Relaxed surfaces of CsAlAs2S4Se (P1)

Miller indices refer to the conventional cell with roughly a = 6.5 Å, b = 6.9 Å, c = 6.3 Å, alpha = 106.6°, beta = 93.8°, gamma = 103.9°. A slab's termination, or an adsorbate's site, needn't be the most stable one. Unless it was free, the lattice is the bulk crystal's, which may come from another functional.

A (11-1) slab (3 Al, 6 As, 3 Cs, 12 S and 3 Se atoms), relaxed in r2SCAN with the first 11 atoms held:
27
Lattice="7.8507 0 0 -1.7191 8.6078 0 0 0 27.5377" pbc="T T F"
S 2.859 7.845 11.621
As 3.073 0.867 12.053
Se 5.128 5.055 12.11
S 7.403 2.111 12.655
S -0.149 7.971 12.929
Al 5.568 3.157 13.48
Cs 1.557 4.861 13.57
As 7.606 0.276 13.945
S 3.896 1.723 13.968
S 6.195 4.052 15.484
As 4.691 5.683 15.917
As 0.607 4.625 8.254
Se 0.575 7.05 8.276
S 6.452 3.636 8.564
S 4.204 6.092 8.808
Cs 7.537 0.402 9.689
As 4.635 4.183 9.877
Al 2.259 6.525 9.877
S 1.457 4.449 10.33
S 1.155 6.953 15.857
Se 0.661 1.357 15.96
Al -0.408 7.967 17.109
S 3.238 4.581 17.317
Cs 5.027 1.116 17.408
As 1.225 5.683 17.691
S 5.696 6.657 17.679
S 0.907 7.636 18.966

A (01-1) slab (6 Al, 12 As, 6 Cs, 24 S and 6 Se atoms), relaxed in r2SCAN with the first 24 atoms held:
54
Lattice="7.8507 0 0 3.2349 12.3475 0 0 0 32.5397" pbc="T T F"
As 7.606 2.848 12.612
As 9.223 9.021 12.612
Se 8.465 4.886 13.577
Se 10.082 11.06 13.577
Cs 4.894 5.649 14.837
Cs 6.511 11.822 14.837
S 2.889 2.931 15.844
Al 8.904 4.264 15.832
S 4.506 9.104 15.844
Al 10.522 10.437 15.832
As 6.41 1.584 16.153
As 8.027 7.758 16.153
S 0.064 0.042 16.836
S 1.681 6.216 16.836
S 7.233 3.45 17.111
S 8.85 9.624 17.111
S 4.907 0.96 17.777
S 6.525 7.133 17.777
As 3.092 2.307 17.998
As 4.709 8.481 17.998
Se 3.951 4.346 18.963
Se 5.568 10.52 18.963
Cs 8.23 5.108 20.223
Cs 9.848 11.282 20.223
Se 6.135 11.979 8.925
Cs 7.26 0.226 9.369
Cs 9.456 6.189 9.7
S 5.872 6.934 10.041
S 7.286 3.634 10.449
S 8.966 9.692 10.451
As 3.093 1.769 10.598
As 4.557 8.747 10.772
Al 7.155 11.045 10.794
Al 5.512 4.918 10.855
S 3.746 4.16 11.715
S 4.624 0.638 11.777
S 1.386 1.34 12.142
S 5.874 9.799 12.204
S 3.245 7.691 12.281
S 6.27 2.598 21.163
Al 4.373 3.807 21.275
Al 5.899 9.758 21.306
S 7.591 8.236 21.43
As 1.861 1.034 21.702
As 3.049 7.228 21.967
S 4.771 5.79 22.33
S 6.521 11.707 22.3
S 4.023 9.209 22.397
S 2.874 2.818 22.575
As 6.782 2.737 23.364
S 0.379 0.996 23.478
As 7.602 7.231 23.54
Se 8.254 4.803 23.571
S 9.8 7.453 23.989

A (010) slab (2 Al, 4 As, 2 Cs, 8 S and 2 Se atoms), relaxed in r2SCAN with the first 7 atoms held:
18
Lattice="6.3821 0 0 0.3229 6.351 0 0 0 28.0753" pbc="T T F"
S 1.471 2.214 11.85
S 3.189 5.627 12.906
Cs 4.716 2.406 13.444
S 6.573 5.334 14.631
As 2.204 6.318 14.865
S 3.315 4.761 16.069
Al 5.362 5.671 16.505
S 2.324 3.272 8.337
S 5.458 2.347 8.974
As 3.959 3.719 9.694
Al 0.814 3.385 10.015
Se 6.507 5.531 10.782
As 2.007 0.179 11.023
Se 4.561 1.519 17.228
As 0.439 2.477 17.525
S 6.153 4.542 18.27
S 1.272 1.702 19.339
Cs 2.942 4.855 19.653

A (010) slab (2 Al, 4 As, 2 Cs, 8 S and 2 Se atoms), relaxed in r2SCAN with the first 7 atoms held:
18
Lattice="6.3821 0 0 0.3229 6.351 0 0 0 28.0753" pbc="T T F"
S 1.471 2.214 11.85
S 3.189 5.627 12.906
Cs 4.716 2.406 13.444
S 6.573 5.334 14.631
As 2.204 6.318 14.865
S 3.315 4.761 16.069
Al 5.362 5.671 16.505
S 2.303 3.266 8.328
S 5.432 2.334 9.008
As 3.946 3.754 9.664
Al 0.804 3.382 10.018
Se 6.505 5.527 10.792
As 2.003 0.179 11.024
Se 4.562 1.527 17.216
As 0.436 2.467 17.606
S 6.148 4.557 18.282
S 1.161 1.728 19.48
Cs 2.929 4.884 19.668
